Relaxed structures: V2CP2

In V2CP2, every V atom was replaced by Cr or Nb. Each began in the structure of V2CP2, and the atoms and the lattice relaxed within its symmetry.

V2CP2 (C2/m), relaxed in LDA (GPAW):
{"group": "C2/m", "cell": {"a": 5.134, "b": 2.963, "c": 7.481, "beta": 103.22}, "sites": [["C", "2a", 0, 0, 0], ["P", "4i", 0.206, 0, 0.6176], ["V", "4i", 0.1169, 0.5, 0.8508]]}

V2CP2 (C2/m), relaxed in vdW-DF3-opt2 (Quantum ESPRESSO):
{"group": "C2/m", "cell": {"a": 5.207, "b": 3.006, "c": 7.559, "beta": 103.17}, "sites": [["C", "2a", 0, 0, 0], ["P", "4i", 0.2078, 0, 0.6195], ["V", "4i", 0.117, 0.5, 0.8507]]}

V2CP2 (C2/m), relaxed in vdW-DF-cx (SIESTA):
{"group": "C2/m", "cell": {"a": 5.207, "b": 3.005, "c": 7.569, "beta": 103.21}, "sites": [["C", "2a", 0, 0, 0], ["P", "4i", 0.2067, 0, 0.6182], ["V", "4i", 0.1169, 0.5, 0.8505]]}

Cr2CP2 (started in R-3m), relaxed in vdW-DF3-opt2 (Quantum ESPRESSO):
{"group": "C2/m", "cell": {"a": 5.146, "b": 2.973, "c": 7.357, "beta": 103.47}, "sites": [["C", "2a", 0, 0, 0], ["Cr", "4i", 0.1191, 0.5, 0.8573], ["P", "4i", 0.2072, 0, 0.6215]]}

Cr2CP2 (started in R-3m), relaxed in r2SCAN+D3(BJ) (VASP):
{"group": "C2/m", "cell": {"a": 5.128, "b": 2.961, "c": 7.285, "beta": 103.57}, "sites": [["C", "2a", 0, 0, 0], ["Cr", "4i", 0.1185, 0.5, 0.8555], ["P", "4i", 0.2054, 0, 0.6167]]}

Cr2CP2 (started in R-3m), relaxed in HSE06+D3(BJ) (our DFT code):
{"group": "C2/m", "cell": {"a": 5.005, "b": 2.893, "c": 7.227, "beta": 103.39}, "sites": [["C", "2a", 0, 0, 0], ["Cr", "4i", 0.1183, 0.5, 0.8558], ["P", "4i", 0.206, 0, 0.6181]]}

Cr2CP2 (started in R-3m), relaxed in vdW-DF-cx (SIESTA):
{"group": "C2/m", "cell": {"a": 5.138, "b": 2.968, "c": 7.358, "beta": 103.46}, "sites": [["C", "2a", 0, 0, 0], ["Cr", "4i", 0.119, 0.5, 0.8571], ["P", "4i", 0.2069, 0, 0.6207]]}

Nb2CP2 (C2/m), relaxed in LDA (GPAW):
{"group": "C2/m", "cell": {"a": 5.515, "b": 3.146, "c": 7.835, "beta": 101.34}, "sites": [["C", "2a", 0, 0, 0], ["Nb", "4i", 0.1174, 0.5, 0.845], ["P", "4i", 0.2401, 0, 0.6091]]}

Nb2CP2 (C2/m), relaxed in vdW-DF3-opt2 (Quantum ESPRESSO):
{"group": "C2/m", "cell": {"a": 5.615, "b": 3.19, "c": 7.902, "beta": 101.15}, "sites": [["C", "2a", 0, 0, 0], ["Nb", "4i", 0.1175, 0.5, 0.8448], ["P", "4i", 0.2453, 0, 0.6102]]}

Nb2CP2 (C2/m), relaxed in r2SCAN+D3(BJ) (VASP):
{"group": "C2/m", "cell": {"a": 5.645, "b": 3.18, "c": 7.812, "beta": 101.04}, "sites": [["C", "2a", 0, 0, 0], ["Nb", "4i", 0.1169, 0.5, 0.8439], ["P", "4i", 0.2472, 0.5, 0.3922]]}

Nb2CP2 (C2/m), relaxed in HSE06+D3(BJ) (our DFT code):
{"group": "C2/m", "cell": {"a": 5.512, "b": 3.13, "c": 7.766, "beta": 101.07}, "sites": [["C", "2a", 0, 0, 0], ["Nb", "4i", 0.1167, 0.5, 0.8435], ["P", "4i", 0.248, 0, 0.6062]]}

Nb2CP2 (C2/m), relaxed in vdW-DF-cx (SIESTA):
{"group": "C2/m", "cell": {"a": 5.576, "b": 3.19, "c": 7.931, "beta": 101.43}, "sites": [["C", "2a", 0, 0, 0], ["Nb", "4i", 0.1174, 0.5, 0.8447], ["P", "4i", 0.2367, 0, 0.6111]]}

Cr2CP2 (C2/m), held on the lattice of V2CP2, relaxed in rVV10 (our DFT code):
{"group": "C2/m", "cell": {"a": 5.275, "b": 3.045, "c": 7.624, "beta": 103.17}, "sites": [["C", "2a", 0, 0, 0], ["Cr", "4i", 0.1205, 0.5, 0.8602], ["P", "4i", 0.2121, 0, 0.6296]]}

Cr2CP2 (C2/m), held on the lattice of V2CP2, relaxed in vdW-DF3-opt2 (Quantum ESPRESSO):
{"group": "C2/m", "cell": {"a": 5.206, "b": 3.006, "c": 7.558, "beta": 103.16}, "sites": [["C", "2a", 0, 0, 0], ["Cr", "4i", 0.1201, 0.5, 0.8595], ["P", "4i", 0.2102, 0, 0.6273]]}

Cr2CP2 (C2/m), held on the lattice of V2CP2, relaxed in r2SCAN+D3(BJ) (VASP):
{"group": "C2/m", "cell": {"a": 5.186, "b": 2.995, "c": 7.486, "beta": 103.25}, "sites": [["C", "2a", 0, 0, 0], ["Cr", "4i", 0.1192, 0.5, 0.8572], ["P", "4i", 0.2087, 0, 0.6217]]}

Cr2CP2 (C2/m), held on the lattice of V2CP2, relaxed in HSE06+D3(BJ) (our DFT code):
{"group": "C2/m", "cell": {"a": 5.081, "b": 2.929, "c": 7.41, "beta": 103.26}, "sites": [["C", "2a", 0, 0, 0], ["Cr", "4i", 0.119, 0.5, 0.8575], ["P", "4i", 0.2069, 0, 0.6219]]}

Cr2CP2 (C2/m), held on the lattice of V2CP2, relaxed in vdW-DF-cx (SIESTA):
{"group": "C2/m", "cell": {"a": 5.206, "b": 3.006, "c": 7.568, "beta": 103.2}, "sites": [["C", "2a", 0, 0, 0], ["Cr", "4i", 0.12, 0.5, 0.8594], ["P", "4i", 0.2092, 0, 0.6261]]}
